Relaxed structures from a DFT study of the etch step (*O)2Si(OH)2 + HF(g) + HF(g) → (*O)SiF(OH)2 + *OH + HF(g) (HF breaking the Si-O back bond, with a second HF as the proton's relay) on amorphous SiO2 with 4.1 OH per nm²

They can include metastable forms and reference structures, such as a clean host or a free molecule. Learned potentials proposed many of the starting structures, and made any amorphous part.

A slab (F2H14O60Si29), relaxed in r2SCAN+rVV10 with the first 34 atoms held:
105
Lattice="12.0481 0 0 -0.1842 12.0409 0 0 0 27.5" pbc="T T F"
H 6.495 8.504 6
H 1.397 2.37 6.221
H 5.891 4.253 6.189
H 11.44 11.547 6.235
O 0.269 11.591 6.618
O 0.771 2.226 6.933
O 8.161 3.645 7.092
H 10.633 4.226 7.212
Si 6.606 3.958 7.436
Si 6.571 8.685 7.449
Si 0.771 0.764 7.654
O 7.192 10.182 7.743
H 2.94 4.14 7.884
Si 9.444 3.98 8.027
O 5.941 2.668 8.148
O 7.549 7.546 8.092
O 5.076 8.57 8.086
O 2.237 0.405 8.21
O 6.488 5.182 8.481
O 9.145 0.083 8.704
O 11.695 0.874 8.784
O 9.067 5.368 8.81
O 3.884 10.753 8.875
O 9.703 2.679 8.951
Si 7.654 6.183 8.968
Si 7.948 10.878 9
Si 3.326 0.06 9.347
Si 10.2 1.178 9.301
Si 4.285 9.267 9.312
O 8.806 9.659 9.647
O 2.968 8.441 9.835
O 6.863 11.426 10.101
O 5.329 9.28 10.562
O 2.308 11.819 10.685
Si 3.022 4.301 9.328
O 3.028 5.897 9.446
O 4.47 1.165 9.66
Si 5.36 2.514 9.66
O 4.389 3.749 9.987
O 1.813 3.607 10.156
O 7.318 6.412 10.537
Si 2.853 7.018 10.564
O 6.542 2.624 10.782
O 10.339 1.096 10.905
Si 9.204 9.47 11.213
O 1.402 6.77 11.254
O 11.731 3.285 11.526
O 10.689 9.993 11.503
O 4.129 7.028 11.576
Si 1.3 3.316 11.666
O 9.007 7.95 11.704
Si 7.101 11.463 11.717
O 9.044 3.168 11.799
Si 10.469 2.362 11.917
Si 4.951 8.404 11.912
Si 7.612 2.421 11.975
Si 7.654 7.091 11.957
Si 2.009 0.283 12.141
O 7.93 0.853 12.071
O 8.185 10.35 12.09
O 1.943 1.918 12.211
O 0.336 11.779 12.367
O 6.402 7.994 12.485
O 1.683 4.575 12.651
Si 1.175 6.127 12.73
O 5.872 11.266 12.747
O 3.954 9.261 12.841
Si 11.408 10.591 12.823
O 7.939 6.051 13.168
O 11.714 6.138 13.348
O 2.768 11.634 13.267
O 10.771 1.847 13.405
F 5.099 4.404 13.394
O 0.192 9.329 13.402
O 7.051 2.81 13.472
H 5.87 3.828 13.499
O 1.953 7.196 13.683
O 10.351 11.267 13.867
Si 3.373 10.287 13.953
H 4.897 5.728 14.171
Si 1.172 8.466 14.366
Si 5.976 11.262 14.407
Si 10.291 0.729 14.47
F 4.801 6.539 14.664
Si 8.281 6.485 14.707
O 8.756 1.111 14.797
Si 11.221 6.603 14.843
O 9.733 7.201 14.77
O 6.215 0.75 14.901
Si 7.339 1.892 14.86
O 2.281 9.51 14.877
O 4.571 10.676 14.94
H 7.241 9.473 15.009
O 7.233 10.444 14.97
H 6.278 7.313 15.127
O 7.212 7.561 15.266
O 0.182 7.738 15.436
O 8.358 5.136 15.621
O 11.225 0.952 15.775
O 11.111 5.309 15.835
H 11.827 4.673 15.9
H 9.262 4.94 15.926
H 7.488 3.757 16.045
O 7.14 2.847 16.12
H 11.17 0.326 16.498

A slab (F2H14O60Si29), relaxed in r2SCAN+rVV10 with the first 34 atoms held:
105
Lattice="12.0481 0 0 -0.1842 12.0409 0 0 0 27.5" pbc="T T F"
H 6.495 8.504 6
H 1.397 2.37 6.221
H 5.891 4.253 6.189
H 11.44 11.547 6.235
O 0.269 11.591 6.618
O 0.771 2.226 6.933
O 8.161 3.645 7.092
H 10.633 4.226 7.212
Si 6.606 3.958 7.436
Si 6.571 8.685 7.449
Si 0.771 0.764 7.654
O 7.192 10.182 7.743
H 2.94 4.14 7.884
Si 9.444 3.98 8.027
O 5.941 2.668 8.148
O 7.549 7.546 8.092
O 5.076 8.57 8.086
O 2.237 0.405 8.21
O 6.488 5.182 8.481
O 9.145 0.083 8.704
O 11.695 0.874 8.784
O 9.067 5.368 8.81
O 3.884 10.753 8.875
O 9.703 2.679 8.951
Si 7.654 6.183 8.968
Si 7.948 10.878 9
Si 3.326 0.06 9.347
Si 10.2 1.178 9.301
Si 4.285 9.267 9.312
O 8.806 9.659 9.647
O 2.968 8.441 9.835
O 6.863 11.426 10.101
O 5.329 9.28 10.562
O 2.308 11.819 10.685
Si 3.023 4.299 9.329
O 3.036 5.895 9.458
O 4.473 1.163 9.659
Si 5.364 2.512 9.664
O 4.391 3.747 9.99
O 1.812 3.599 10.148
O 7.304 6.417 10.539
Si 2.843 7.02 10.57
O 6.54 2.62 10.792
O 10.341 1.087 10.902
Si 9.199 9.468 11.217
O 1.394 6.772 11.254
O 11.738 3.272 11.534
O 10.685 9.977 11.505
O 4.116 7.042 11.591
O 9.055 3.178 11.738
Si 1.306 3.315 11.665
O 8.985 7.948 11.724
Si 7.104 11.471 11.715
Si 10.466 2.36 11.907
Si 4.928 8.425 11.914
Si 7.629 2.432 11.975
Si 7.623 7.111 11.954
Si 1.999 0.286 12.138
O 7.937 0.855 12.08
O 8.177 10.348 12.09
O 1.952 1.92 12.211
O 0.32 11.793 12.345
O 6.376 8.01 12.494
O 1.701 4.578 12.635
Si 1.168 6.123 12.733
O 5.866 11.279 12.737
O 3.937 9.293 12.831
Si 11.415 10.588 12.815
O 7.821 6.041 13.182
O 11.71 6.133 13.335
O 2.74 11.639 13.28
O 10.714 1.841 13.402
H 6.282 5.179 13.371
O 0.226 9.341 13.378
O 7.168 2.834 13.485
F 5.366 5.028 13.569
O 1.955 7.189 13.682
O 10.351 11.256 13.855
Si 3.351 10.293 13.964
H 4.741 6.285 14.361
Si 1.166 8.457 14.366
Si 5.963 11.279 14.393
Si 10.304 0.703 14.481
Si 8.266 6.5 14.724
O 9.719 7.184 14.679
Si 7.373 1.887 14.802
Si 11.21 6.573 14.844
O 6.22 0.776 14.884
O 8.786 1.113 14.895
F 4.663 7.058 14.906
O 2.281 9.496 14.889
O 4.56 10.704 14.936
H 7.288 9.519 14.991
O 7.228 10.488 14.969
H 6.294 7.474 15.22
O 7.254 7.637 15.275
O 0.155 7.74 15.412
O 8.42 5.191 15.647
O 11.273 0.756 15.773
H 7.783 4.471 15.818
O 11.219 5.312 15.85
H 10.33 4.973 16.033
O 7.175 2.922 16.054
H 11.286 1.553 16.305
H 6.759 2.584 16.849

A slab (F2H14O60Si29), relaxed in r2SCAN+rVV10 with the first 34 atoms held:
105
Lattice="12.0481 0 0 -0.1842 12.0409 0 0 0 27.5" pbc="T T F"
H 6.495 8.504 6
H 1.397 2.37 6.221
H 5.891 4.253 6.189
H 11.44 11.547 6.235
O 0.269 11.591 6.618
O 0.771 2.226 6.933
O 8.161 3.645 7.092
H 10.633 4.226 7.212
Si 6.606 3.958 7.436
Si 6.571 8.685 7.449
Si 0.771 0.764 7.654
O 7.192 10.182 7.743
H 2.94 4.14 7.884
Si 9.444 3.98 8.027
O 5.941 2.668 8.148
O 7.549 7.546 8.092
O 5.076 8.57 8.086
O 2.237 0.405 8.21
O 6.488 5.182 8.481
O 9.145 0.083 8.704
O 11.695 0.874 8.784
O 9.067 5.368 8.81
O 3.884 10.753 8.875
O 9.703 2.679 8.951
Si 7.654 6.183 8.968
Si 7.948 10.878 9
Si 3.326 0.06 9.347
Si 10.2 1.178 9.301
Si 4.285 9.267 9.312
O 8.806 9.659 9.647
O 2.968 8.441 9.835
O 6.863 11.426 10.101
O 5.329 9.28 10.562
O 2.308 11.819 10.685
Si 3.012 4.298 9.33
O 3.014 5.894 9.463
O 4.471 1.165 9.66
Si 5.363 2.516 9.667
O 4.381 3.748 9.986
O 1.803 3.601 10.156
O 7.333 6.398 10.546
Si 2.845 7.022 10.574
O 6.527 2.633 10.806
O 10.356 1.091 10.901
Si 9.195 9.476 11.215
O 1.399 6.792 11.274
O 10.688 9.985 11.487
O 11.729 3.274 11.552
O 4.124 7.036 11.585
O 9.052 3.193 11.742
Si 1.295 3.318 11.671
O 9.002 7.96 11.713
Si 7.113 11.497 11.709
Si 10.452 2.362 11.909
Si 4.957 8.405 11.912
O 7.977 0.871 12.013
Si 7.624 2.443 11.986
Si 7.66 7.085 11.964
Si 2.004 0.291 12.134
O 8.176 10.36 12.1
O 1.952 1.923 12.213
O 0.324 11.796 12.346
O 6.405 7.989 12.479
O 1.674 4.582 12.644
Si 1.161 6.129 12.742
O 5.874 11.364 12.746
Si 11.443 10.569 12.789
O 3.987 9.273 12.861
O 7.959 6.088 13.213
O 11.687 6.184 13.327
O 0.261 9.321 13.341
O 2.744 11.626 13.264
O 10.69 1.832 13.407
O 7.184 2.778 13.508
O 1.961 7.168 13.714
O 10.391 11.199 13.869
Si 3.367 10.293 13.957
Si 1.185 8.457 14.362
Si 5.93 11.361 14.4
Si 10.316 0.67 14.459
Si 8.207 6.628 14.729
O 8.74 0.855 14.783
Si 11.212 6.606 14.843
O 9.726 7.295 14.757
Si 7.444 1.868 14.854
O 2.294 9.499 14.885
O 7.107 10.367 14.931
O 4.553 10.741 14.937
O 6.22 0.817 14.966
H 7.997 10.727 15.002
H 7.118 8.638 15.077
O 7.162 7.685 15.293
O 0.148 7.779 15.415
O 11.253 0.918 15.749
H 9.696 8.669 15.663
O 8.226 5.359 15.761
O 11.256 5.351 15.842
H 10.479 4.795 15.948
H 7.658 3.763 15.974
O 7.522 2.811 16.136
F 9.521 9.319 16.342
H 11.33 0.232 16.414
H 8.275 5.706 16.669
H 9 8.058 17.447
F 8.899 7.195 17.805

A slab (F2H14O60Si29), relaxed in r2SCAN+rVV10 with the first 34 atoms held:
105
Lattice="12.0481 0 0 -0.1842 12.0409 0 0 0 27.5" pbc="T T F"
H 6.495 8.504 6
H 1.397 2.37 6.221
H 5.891 4.253 6.189
H 11.44 11.547 6.235
O 0.269 11.591 6.618
O 0.771 2.226 6.933
O 8.161 3.645 7.092
H 10.633 4.226 7.212
Si 6.606 3.958 7.436
Si 6.571 8.685 7.449
Si 0.771 0.764 7.654
O 7.192 10.182 7.743
H 2.94 4.14 7.884
Si 9.444 3.98 8.027
O 5.941 2.668 8.148
O 7.549 7.546 8.092
O 5.076 8.57 8.086
O 2.237 0.405 8.21
O 6.488 5.182 8.481
O 9.145 0.083 8.704
O 11.695 0.874 8.784
O 9.067 5.368 8.81
O 3.884 10.753 8.875
O 9.703 2.679 8.951
Si 7.654 6.183 8.968
Si 7.948 10.878 9
Si 3.326 0.06 9.347
Si 10.2 1.178 9.301
Si 4.285 9.267 9.312
O 8.806 9.659 9.647
O 2.968 8.441 9.835
O 6.863 11.426 10.101
O 5.329 9.28 10.562
O 2.308 11.819 10.685
Si 3.023 4.289 9.323
O 3.026 5.885 9.446
O 4.471 1.163 9.66
Si 5.361 2.514 9.662
O 4.392 3.75 9.989
O 1.822 3.552 10.125
O 7.337 6.416 10.538
Si 2.855 7.014 10.556
O 6.535 2.622 10.789
O 10.347 1.099 10.903
O 1.399 6.771 11.229
Si 9.177 9.497 11.224
O 11.759 3.268 11.531
O 10.644 10.056 11.522
Si 1.329 3.289 11.649
O 4.132 7.024 11.569
O 9.054 3.204 11.711
O 9.021 7.976 11.699
Si 7.083 11.508 11.708
Si 10.462 2.388 11.887
Si 4.976 8.382 11.917
Si 7.631 2.458 11.964
Si 7.699 7.077 11.963
Si 1.992 0.262 12.141
O 7.956 0.878 12.059
O 8.128 10.357 12.109
O 1.966 1.897 12.219
O 0.301 11.808 12.375
O 6.419 7.947 12.5
O 1.758 4.56 12.588
Si 1.171 6.084 12.684
O 5.82 11.393 12.718
Si 11.388 10.61 12.842
O 4.016 9.234 12.893
O 8.076 6.034 13.134
O 11.704 6.025 13.264
O 2.71 11.554 13.259
O 10.671 1.893 13.4
O 0.158 9.343 13.409
O 7.174 2.84 13.48
O 1.9 7.162 13.671
O 10.336 11.285 13.906
Si 3.326 10.226 13.974
Si 1.073 8.4 14.365
Si 5.871 11.374 14.37
Si 10.311 0.758 14.485
H 7.974 10.625 14.637
Si 8.378 6.443 14.691
Si 7.396 1.912 14.798
O 6.189 0.85 14.918
O 8.748 1.012 14.867
Si 11.444 6.164 14.894
O 8.308 8.026 14.927
H 7.524 8.589 14.868
O 2.237 9.417 14.876
O 7.07 10.416 14.898
O 4.504 10.756 14.941
O 9.862 5.992 15.132
F 4.92 6.391 15.102
H 5.817 6.073 15.342
O 0.023 7.629 15.347
H 3.625 5.627 15.572
O 7.251 5.684 15.615
O 0.109 4.97 15.71
O 11.268 0.899 15.776
H 7.32 4.716 15.755
H 1.067 5.035 15.845
F 2.882 5.132 15.902
O 7.364 2.998 16.018
H 11.527 1.782 16.05
H 7.451 2.675 16.918

A slab (FH13O60Si29), relaxed in r2SCAN+rVV10 with the first 34 atoms held:
103
Lattice="12.0481 0 0 -0.1842 12.0409 0 0 0 27.5" pbc="T T F"
H 6.495 8.504 6
H 1.397 2.37 6.221
H 5.891 4.253 6.189
H 11.44 11.547 6.235
O 0.269 11.591 6.618
O 0.771 2.226 6.933
O 8.161 3.645 7.092
H 10.633 4.226 7.212
Si 6.606 3.958 7.436
Si 6.571 8.685 7.449
Si 0.771 0.764 7.654
O 7.192 10.182 7.743
H 2.94 4.14 7.884
Si 9.444 3.98 8.027
O 5.941 2.668 8.148
O 7.549 7.546 8.092
O 5.076 8.57 8.086
O 2.237 0.405 8.21
O 6.488 5.182 8.481
O 9.145 0.083 8.704
O 11.695 0.874 8.784
O 9.067 5.368 8.81
O 3.884 10.753 8.875
O 9.703 2.679 8.951
Si 7.654 6.183 8.968
Si 7.948 10.878 9
Si 3.326 0.06 9.347
Si 10.2 1.178 9.301
Si 4.285 9.267 9.312
O 8.806 9.659 9.647
O 2.968 8.441 9.835
O 6.863 11.426 10.101
O 5.329 9.28 10.562
O 2.308 11.819 10.685
Si 3.011 4.304 9.334
O 3.001 5.897 9.483
O 4.471 1.166 9.66
Si 5.36 2.518 9.664
O 4.384 3.752 9.985
O 1.807 3.598 10.16
O 7.268 6.5 10.485
Si 2.831 7.031 10.592
O 6.533 2.63 10.796
O 10.347 1.112 10.902
Si 9.177 9.467 11.226
O 1.383 6.8 11.294
O 11.72 3.301 11.533
O 10.661 9.984 11.523
O 4.113 7.048 11.6
Si 1.29 3.327 11.675
O 8.983 7.951 11.741
Si 7.106 11.513 11.707
O 9.046 3.223 11.774
Si 10.459 2.378 11.91
Si 7.642 7.06 11.94
Si 4.975 8.398 11.928
O 7.998 0.88 12.012
Si 7.613 2.442 11.989
Si 1.997 0.288 12.137
O 8.144 10.352 12.103
O 1.93 1.923 12.214
O 0.316 11.792 12.349
O 6.4 7.917 12.547
H 8.559 5.143 12.647
O 1.659 4.591 12.652
O 5.872 11.424 12.748
Si 1.141 6.14 12.77
Si 11.421 10.582 12.82
O 7.908 5.802 12.927
O 4.036 9.289 12.885
O 2.75 11.625 13.258
O 10.719 1.852 13.4
O 11.675 6.172 13.387
O 0.24 9.344 13.383
O 7.154 2.809 13.494
O 1.946 7.19 13.724
O 10.356 11.243 13.873
Si 3.389 10.307 13.97
Si 1.174 8.476 14.394
Si 5.95 11.4 14.406
Si 10.319 0.712 14.477
H 8.028 10.576 14.545
H 7.475 5.593 14.604
O 8.764 0.988 14.809
Si 7.438 1.945 14.875
Si 11.251 6.556 14.936
O 2.313 9.506 14.886
O 7.144 10.401 14.889
O 4.57 10.786 14.948
O 6.244 0.856 14.981
O 9.716 7.05 15.007
O 0.156 7.793 15.452
O 7.547 5.626 15.578
O 11.274 0.782 15.772
O 11.486 5.212 15.81
H 7.448 8.861 15.88
H 7.467 3.897 16.013
O 7.514 2.928 16.125
Si 8.517 6.826 16.095
H 11.289 1.583 16.298
O 7.785 8.185 16.488
H 11.183 5.235 16.723
F 9.184 6.277 17.425

A slab (FH13O60Si29), relaxed in r2SCAN+rVV10 with the first 34 atoms held:
103
Lattice="12.0481 0 0 -0.1842 12.0409 0 0 0 27.5" pbc="T T F"
H 6.495 8.504 6
H 1.397 2.37 6.221
H 5.891 4.253 6.189
H 11.44 11.547 6.235
O 0.269 11.591 6.618
O 0.771 2.226 6.933
O 8.161 3.645 7.092
H 10.633 4.226 7.212
Si 6.606 3.958 7.436
Si 6.571 8.685 7.449
Si 0.771 0.764 7.654
O 7.192 10.182 7.743
H 2.94 4.14 7.884
Si 9.444 3.98 8.027
O 5.941 2.668 8.148
O 7.549 7.546 8.092
O 5.076 8.57 8.086
O 2.237 0.405 8.21
O 6.488 5.182 8.481
O 9.145 0.083 8.704
O 11.695 0.874 8.784
O 9.067 5.368 8.81
O 3.884 10.753 8.875
O 9.703 2.679 8.951
Si 7.654 6.183 8.968
Si 7.948 10.878 9
Si 3.326 0.06 9.347
Si 10.2 1.178 9.301
Si 4.285 9.267 9.312
O 8.806 9.659 9.647
O 2.968 8.441 9.835
O 6.863 11.426 10.101
O 5.329 9.28 10.562
O 2.308 11.819 10.685
Si 3.019 4.303 9.331
O 3.019 5.897 9.465
O 4.47 1.165 9.661
Si 5.362 2.515 9.663
O 4.386 3.748 9.988
O 1.813 3.608 10.164
O 7.29 6.482 10.496
Si 2.843 7.025 10.577
O 6.539 2.62 10.789
O 10.354 1.11 10.902
Si 9.169 9.454 11.228
O 1.388 6.784 11.265
O 11.721 3.304 11.53
O 10.65 9.986 11.533
O 4.115 7.041 11.593
Si 1.29 3.325 11.672
O 8.986 7.943 11.743
Si 7.106 11.511 11.704
O 9.047 3.214 11.782
Si 10.461 2.378 11.908
Si 4.986 8.387 11.922
O 8.004 0.875 12.01
Si 7.613 2.436 11.986
Si 7.654 7.03 11.97
Si 1.995 0.282 12.136
O 8.138 10.347 12.109
O 1.923 1.919 12.215
O 0.319 11.779 12.362
O 6.41 7.924 12.523
O 1.653 4.587 12.661
H 8.55 5.138 12.718
Si 1.147 6.143 12.742
O 5.866 11.429 12.741
Si 11.406 10.582 12.829
O 4.039 9.28 12.878
O 7.918 5.814 12.989
O 2.753 11.621 13.256
O 10.738 1.857 13.4
O 11.683 6.187 13.363
O 0.21 9.338 13.413
O 7.131 2.791 13.484
O 1.957 7.194 13.69
O 10.346 11.253 13.886
Si 3.395 10.299 13.958
Si 1.187 8.468 14.38
H 7.981 10.462 14.407
Si 5.945 11.392 14.396
Si 10.306 0.735 14.475
O 8.751 1.004 14.804
Si 7.41 1.944 14.867
Si 11.208 6.618 14.883
O 9.717 7.209 14.876
O 2.315 9.503 14.877
O 7.137 10.385 14.869
O 4.568 10.776 14.946
O 6.233 0.839 14.989
H 6.993 8.572 15.265
O 7.098 7.618 15.413
O 0.203 7.748 15.454
O 11.263 0.977 15.755
O 11.151 5.316 15.861
Si 8.49 7.059 15.949
O 7.425 2.912 16.13
H 7.492 3.88 16.064
H 11.943 4.813 16.061
O 8.306 5.492 16.353
H 11.211 0.381 16.503
H 9.156 5.067 16.533
F 8.977 7.869 17.225

A slab (FH13O60Si29), relaxed in r2SCAN+rVV10 with the first 34 atoms held:
103
Lattice="12.0481 0 0 -0.1842 12.0409 0 0 0 27.5" pbc="T T F"
H 6.495 8.504 6
H 1.397 2.37 6.221
H 5.891 4.253 6.189
H 11.44 11.547 6.235
O 0.269 11.591 6.618
O 0.771 2.226 6.933
O 8.161 3.645 7.092
H 10.633 4.226 7.212
Si 6.606 3.958 7.436
Si 6.571 8.685 7.449
Si 0.771 0.764 7.654
O 7.192 10.182 7.743
H 2.94 4.14 7.884
Si 9.444 3.98 8.027
O 5.941 2.668 8.148
O 7.549 7.546 8.092
O 5.076 8.57 8.086
O 2.237 0.405 8.21
O 6.488 5.182 8.481
O 9.145 0.083 8.704
O 11.695 0.874 8.784
O 9.067 5.368 8.81
O 3.884 10.753 8.875
O 9.703 2.679 8.951
Si 7.654 6.183 8.968
Si 7.948 10.878 9
Si 3.326 0.06 9.347
Si 10.2 1.178 9.301
Si 4.285 9.267 9.312
O 8.806 9.659 9.647
O 2.968 8.441 9.835
O 6.863 11.426 10.101
O 5.329 9.28 10.562
O 2.308 11.819 10.685
Si 3.02 4.301 9.33
O 3.017 5.896 9.463
O 4.469 1.166 9.661
Si 5.365 2.516 9.666
O 4.388 3.75 9.987
O 1.815 3.604 10.163
O 7.285 6.49 10.496
Si 2.84 7.024 10.574
O 6.53 2.624 10.803
O 10.355 1.089 10.901
Si 9.168 9.447 11.228
O 1.385 6.785 11.263
O 11.719 3.289 11.518
O 10.656 9.96 11.539
O 4.112 7.041 11.593
Si 1.283 3.319 11.666
Si 7.104 11.51 11.704
O 9.05 3.186 11.753
O 8.968 7.94 11.759
Si 10.454 2.369 11.899
Si 4.962 8.402 11.917
O 7.975 0.877 12.035
Si 7.617 2.452 11.995
Si 7.623 7.045 11.969
Si 1.992 0.279 12.136
O 8.151 10.355 12.107
O 1.917 1.915 12.216
O 0.323 11.758 12.36
O 6.388 7.963 12.527
O 1.644 4.582 12.658
Si 1.147 6.14 12.737
O 5.861 11.385 12.734
Si 11.409 10.565 12.833
O 3.996 9.283 12.862
O 7.856 5.806 12.97
O 2.75 11.631 13.266
O 10.746 1.846 13.391
O 11.685 6.192 13.365
O 0.206 9.32 13.427
O 7.14 2.797 13.505
O 1.965 7.186 13.688
H 7.317 5.828 13.767
O 10.356 11.244 13.891
Si 3.381 10.301 13.96
Si 1.192 8.454 14.387
H 7.974 10.405 14.395
Si 5.949 11.35 14.385
Si 10.316 0.729 14.468
O 8.763 0.992 14.812
Si 7.413 1.916 14.866
Si 11.223 6.604 14.886
O 9.744 7.232 14.943
O 2.31 9.499 14.885
O 7.13 10.322 14.856
O 4.568 10.748 14.944
O 6.249 0.797 14.973
H 6.958 8.432 15.18
O 7.105 7.489 15.369
O 0.226 7.72 15.467
O 11.273 0.985 15.749
O 11.153 5.284 15.844
H 11.882 4.663 15.885
Si 8.511 7.033 15.987
H 7.522 3.813 16.127
O 7.391 2.853 16.158
O 8.368 5.449 16.345
H 9.237 5.026 16.42
H 11.124 0.481 16.55
F 8.873 7.869 17.278

A slab (FH13O60Si29), relaxed in r2SCAN+rVV10 with the first 34 atoms held:
103
Lattice="12.0481 0 0 -0.1842 12.0409 0 0 0 27.5" pbc="T T F"
H 6.495 8.504 6
H 1.397 2.37 6.221
H 5.891 4.253 6.189
H 11.44 11.547 6.235
O 0.269 11.591 6.618
O 0.771 2.226 6.933
O 8.161 3.645 7.092
H 10.633 4.226 7.212
Si 6.606 3.958 7.436
Si 6.571 8.685 7.449
Si 0.771 0.764 7.654
O 7.192 10.182 7.743
H 2.94 4.14 7.884
Si 9.444 3.98 8.027
O 5.941 2.668 8.148
O 7.549 7.546 8.092
O 5.076 8.57 8.086
O 2.237 0.405 8.21
O 6.488 5.182 8.481
O 9.145 0.083 8.704
O 11.695 0.874 8.784
O 9.067 5.368 8.81
O 3.884 10.753 8.875
O 9.703 2.679 8.951
Si 7.654 6.183 8.968
Si 7.948 10.878 9
Si 3.326 0.06 9.347
Si 10.2 1.178 9.301
Si 4.285 9.267 9.312
O 8.806 9.659 9.647
O 2.968 8.441 9.835
O 6.863 11.426 10.101
O 5.329 9.28 10.562
O 2.308 11.819 10.685
Si 3.011 4.298 9.334
O 3.002 5.894 9.467
O 4.471 1.166 9.66
Si 5.367 2.517 9.674
O 4.384 3.75 9.985
O 1.807 3.606 10.172
O 7.274 6.431 10.52
Si 2.842 7.023 10.579
O 6.516 2.627 10.834
O 10.343 1.083 10.9
Si 9.194 9.446 11.216
O 1.404 6.797 11.297
O 11.709 3.274 11.536
O 10.694 9.919 11.517
O 4.128 7.036 11.582
Si 1.274 3.318 11.677
O 8.963 7.928 11.691
Si 7.115 11.488 11.701
O 9.04 3.175 11.775
Si 10.445 2.35 11.913
Si 4.942 8.414 11.91
O 7.962 0.861 12.038
Si 7.608 2.434 12.027
Si 7.614 7.077 11.952
Si 1.996 0.282 12.137
O 8.19 10.358 12.1
O 1.917 1.915 12.219
O 0.33 11.75 12.344
O 6.384 8.01 12.514
O 1.627 4.58 12.67
O 5.865 11.322 12.713
Si 1.162 6.144 12.77
O 3.952 9.279 12.84
Si 11.455 10.521 12.808
O 7.792 5.983 13.124
O 2.753 11.641 13.276
O 10.731 1.804 13.397
O 11.696 6.238 13.373
O 0.31 9.297 13.358
O 7.183 2.755 13.56
O 2.006 7.159 13.732
O 10.405 11.172 13.88
Si 3.379 10.303 13.957
Si 1.244 8.452 14.39
H 8.015 10.386 14.441
Si 5.966 11.285 14.363
Si 10.339 0.651 14.454
O 9.84 7.806 14.477
F 5.708 5.567 14.635
Si 7.198 6.068 14.641
O 8.774 0.851 14.78
Si 11.101 6.872 14.77
O 7.138 10.251 14.823
O 6.253 0.727 14.946
Si 7.448 1.81 14.891
O 2.331 9.51 14.913
O 4.59 10.69 14.93
H 9.011 7.805 14.996
H 6.96 8.38 14.96
O 7.327 7.546 15.3
O 0.232 7.779 15.466
O 8.037 5.108 15.626
O 11.294 0.914 15.734
H 8.997 5.264 15.744
O 10.648 5.669 15.783
H 11.281 4.992 16.036
H 7.616 3.618 16.148
O 7.458 2.656 16.238
H 11.279 0.291 16.462

A slab (FH13O60Si29), relaxed in r2SCAN+rVV10 with the first 34 atoms held:
103
Lattice="12.0481 0 0 -0.1842 12.0409 0 0 0 27.5" pbc="T T F"
H 6.495 8.504 6
H 1.397 2.37 6.221
H 5.891 4.253 6.189
H 11.44 11.547 6.235
O 0.269 11.591 6.618
O 0.771 2.226 6.933
O 8.161 3.645 7.092
H 10.633 4.226 7.212
Si 6.606 3.958 7.436
Si 6.571 8.685 7.449
Si 0.771 0.764 7.654
O 7.192 10.182 7.743
H 2.94 4.14 7.884
Si 9.444 3.98 8.027
O 5.941 2.668 8.148
O 7.549 7.546 8.092
O 5.076 8.57 8.086
O 2.237 0.405 8.21
O 6.488 5.182 8.481
O 9.145 0.083 8.704
O 11.695 0.874 8.784
O 9.067 5.368 8.81
O 3.884 10.753 8.875
O 9.703 2.679 8.951
Si 7.654 6.183 8.968
Si 7.948 10.878 9
Si 3.326 0.06 9.347
Si 10.2 1.178 9.301
Si 4.285 9.267 9.312
O 8.806 9.659 9.647
O 2.968 8.441 9.835
O 6.863 11.426 10.101
O 5.329 9.28 10.562
O 2.308 11.819 10.685
Si 3.007 4.298 9.335
O 2.999 5.894 9.47
O 4.472 1.165 9.661
Si 5.365 2.518 9.672
O 4.38 3.749 9.985
O 1.803 3.606 10.175
O 7.272 6.425 10.521
Si 2.842 7.024 10.582
O 6.519 2.633 10.827
O 10.341 1.077 10.9
Si 9.196 9.447 11.216
O 1.405 6.798 11.303
O 11.711 3.262 11.548
O 10.698 9.913 11.516
O 4.129 7.037 11.583
Si 1.275 3.315 11.681
O 8.961 7.927 11.679
Si 7.116 11.488 11.702
O 9.046 3.172 11.779
Si 10.445 2.338 11.921
Si 7.615 7.079 11.95
Si 4.943 8.415 11.91
O 7.956 0.865 12.038
Si 7.608 2.439 12.02
Si 2 0.282 12.138
O 8.195 10.362 12.099
O 1.925 1.914 12.222
O 0.333 11.75 12.34
O 6.386 8.012 12.514
O 1.627 4.578 12.672
O 5.868 11.324 12.717
Si 1.16 6.142 12.774
O 3.956 9.28 12.843
Si 11.463 10.517 12.804
O 7.793 5.99 13.13
O 0.326 9.295 13.348
O 2.756 11.639 13.276
O 10.723 1.781 13.404
O 11.691 6.242 13.367
O 7.173 2.767 13.55
O 2.004 7.152 13.743
O 10.418 11.165 13.879
Si 3.382 10.304 13.959
O 9.841 7.817 14.404
Si 1.251 8.455 14.391
Si 5.963 11.299 14.367
Si 10.321 0.626 14.464
H 8.026 10.43 14.501
Si 7.208 6.097 14.648
F 5.718 5.597 14.659
O 8.755 0.853 14.768
Si 11.1 6.896 14.752
O 7.137 10.273 14.841
O 6.236 0.747 14.942
Si 7.438 1.822 14.877
O 2.342 9.505 14.917
O 4.591 10.696 14.933
H 9.038 7.855 14.959
H 6.976 8.411 14.966
O 7.348 7.576 15.299
O 0.228 7.789 15.464
O 8.045 5.134 15.638
O 11.22 0.737 15.804
H 9 5.296 15.771
O 10.662 5.707 15.795
H 7.624 3.638 16.123
O 7.488 2.673 16.223
H 10.946 1.363 16.476
H 11.256 5.52 16.526
